Relaxed crystal structures

AsF5 (R32), relaxed in r2SCAN+rVV10:
{"group": "R32", "cell": {"a": 5.005, "c": 12.307}, "sites": [["As", "3a", 0, 0, 0], ["F", "6c", 0, 0, 0.1387], ["F", "9d", 0.3365, 0, 0]]}

BeAs2O6 (C2), relaxed in r2SCAN+rVV10:
{"group": "C2", "cell": {"a": 8.362, "b": 4.701, "c": 5.402, "beta": 90.5}, "sites": [["Be", "2a", 0, 0.4513, 0], ["As", "4c", 0.2218, 0.7648, 0.6917], ["O", "4c", 0.1459, 0.2463, 0.0823], ["O", "4c", 0.0429, 0.6477, 0.7612], ["O", "4c", 0.8024, 0.1051, 0.4278]]}
